Relaxed structures: P63mc GaN(10-10) on P-3m1 MgCl2(0001)

2 cells of GaN(10-10) on 3 of MgCl2(0001), with [1-213] along [1-100]; the film is strained by +4.6% and −1.6% in the plane and −0.4% along its normal. The learned potential PET-MAD placed the film on the substrate, for up to three pairs of terminations. DFT then relaxed up to 6 Å on each side of the interface, with the rest of the substrate held and the rest of the film rigid, and the same atoms of each slab alone.

The interface (24 Cl, 28 Ga, 12 Mg and 28 N atoms), relaxed in r2SCAN+rVV10:
92
Lattice="0 6.261 0 -5.4222 -3.1305 0 0 0 53.76" pbc="T T F"
Cl -1.811 1.04 6.696
Cl -3.618 4.17 6.696
Cl -0.004 4.17 6.696
Mg -3.621 -0.005 8.074
Mg -1.814 3.126 8.074
Mg -0.006 6.256 8.074
Cl -3.62 2.082 9.439
Cl -0.005 2.082 9.439
Cl -1.812 5.213 9.439
Cl -3.615 -2.087 12.532
Cl -1.807 1.044 12.532
Cl 0 4.174 12.532
Mg -3.615 0 13.898
Mg 0 0 13.898
Mg -1.807 3.131 13.898
Cl -1.807 -1.043 15.264
Cl -3.615 2.087 15.264
Cl 0 2.087 15.264
Cl -3.615 -2.087 18.377
Cl -1.807 1.044 18.377
Cl 0 4.174 18.377
Mg -3.615 0 19.743
Mg 0 0 19.743
Mg -1.807 3.131 19.743
Cl -1.807 -1.043 21.109
Cl -3.615 2.087 21.109
Cl 0 2.087 21.109
Cl -3.632 -2.052 24.179
Cl -1.777 1.048 24.187
Cl -0.002 4.19 24.183
Mg -1.818 3.155 25.521
Mg -5.418 -3.124 25.59
Mg -3.6 0.027 25.551
Cl -1.819 -1.049 26.939
Cl -3.598 2.111 26.878
Cl -5.415 -1.007 26.95
N -2.327 1.201 29.804
N -5.04 2.769 29.802
Ga -4.138 -1.928 30.031
Ga -1.421 2.764 30.032
N -5.037 -0.361 30.636
Ga -1.327 -0.194 30.573
Ga -4.036 1.374 30.575
N -2.328 4.332 30.628
Ga -5.417 -1.019 32.53
N -0.988 0.393 32.491
N -3.699 1.959 32.491
Ga -2.706 3.677 32.528
N -3.694 -1.165 33.4
Ga -2.687 0.58 33.39
Ga -5.399 2.145 33.39
N -0.984 3.531 33.4
Ga -4.051 -1.784 35.227
N -2.342 1.178 35.223
N -5.054 2.743 35.223
Ga -1.34 2.912 35.227
Ga -1.341 -0.218 36.146
Ga -4.052 1.347 36.146
N -5.053 -0.387 36.15
N -2.342 4.308 36.15
Ga -5.407 -1.001 37.972
N -0.987 0.396 37.968
N -3.698 1.961 37.968
Ga -2.696 3.695 37.972
N -3.697 -1.17 38.896
Ga -2.696 0.565 38.892
Ga -5.407 2.13 38.892
N -0.986 3.526 38.896
Ga -4.051 -1.784 40.717
N -2.342 1.178 40.713
N -5.054 2.743 40.713
Ga -1.34 2.912 40.717
N -5.053 -0.387 41.641
Ga -1.341 -0.218 41.637
Ga -4.052 1.347 41.637
N -2.342 4.308 41.641
Ga -5.396 -0.985 43.474
N -0.981 0.402 43.463
N -3.692 1.967 43.463
Ga -2.685 3.71 43.474
Ga -2.704 0.547 44.329
Ga -5.416 2.112 44.329
N -3.696 -1.172 44.379
N -0.985 3.524 44.379
N -2.323 1.201 46.233
N -5.034 2.767 46.233
Ga -4.033 -1.757 46.295
Ga -1.322 2.939 46.295
Ga -1.421 -0.369 46.821
Ga -4.132 1.196 46.821
N -5.036 -0.362 47.072
N -2.325 4.334 47.072

The strained slab of P63mc GaN(10-10) alone (28 Ga and 28 N atoms), relaxed in r2SCAN+rVV10:
56
Lattice="0 6.261 0 -5.4222 -3.1305 0 0 0 30.72" pbc="T T F"
N -2.33 1.203 6.728
N -5.041 2.768 6.728
Ga -4.14 -1.933 6.966
Ga -1.429 2.763 6.966
Ga -1.328 -0.192 7.494
Ga -4.039 1.373 7.494
N -5.04 -0.362 7.56
N -2.329 4.334 7.56
N -0.99 0.394 9.417
N -3.701 1.959 9.417
Ga -5.42 -1.018 9.457
Ga -2.708 3.678 9.457
N -3.697 -1.164 10.329
Ga -2.689 0.581 10.316
Ga -5.4 2.146 10.316
N -0.985 3.532 10.329
Ga -4.054 -1.783 12.155
N -2.346 1.179 12.151
N -5.057 2.744 12.151
Ga -1.343 2.912 12.155
N -5.056 -0.387 13.078
Ga -1.344 -0.217 13.074
Ga -4.055 1.348 13.074
N -2.345 4.309 13.078
Ga -5.41 -1.001 14.9
N -0.99 0.396 14.896
N -3.701 1.961 14.896
Ga -2.699 3.695 14.9
N -3.7 -1.17 15.823
Ga -2.699 0.565 15.819
Ga -5.41 2.13 15.819
N -0.989 3.526 15.823
Ga -4.054 -1.783 17.645
N -2.346 1.179 17.641
N -5.057 2.744 17.641
Ga -1.343 2.912 17.645
N -5.056 -0.387 18.568
Ga -1.344 -0.217 18.564
Ga -4.055 1.348 18.564
N -2.345 4.309 18.568
Ga -5.399 -0.985 20.401
N -0.985 0.402 20.391
N -3.696 1.967 20.391
Ga -2.688 3.711 20.401
N -3.699 -1.171 21.307
Ga -2.708 0.547 21.256
Ga -5.419 2.112 21.256
N -0.988 3.524 21.307
Ga -4.036 -1.757 23.223
N -2.326 1.202 23.161
N -5.037 2.767 23.161
Ga -1.325 2.939 23.223
Ga -1.425 -0.369 23.749
Ga -4.136 1.196 23.749
N -5.039 -0.361 24
N -2.328 4.335 24
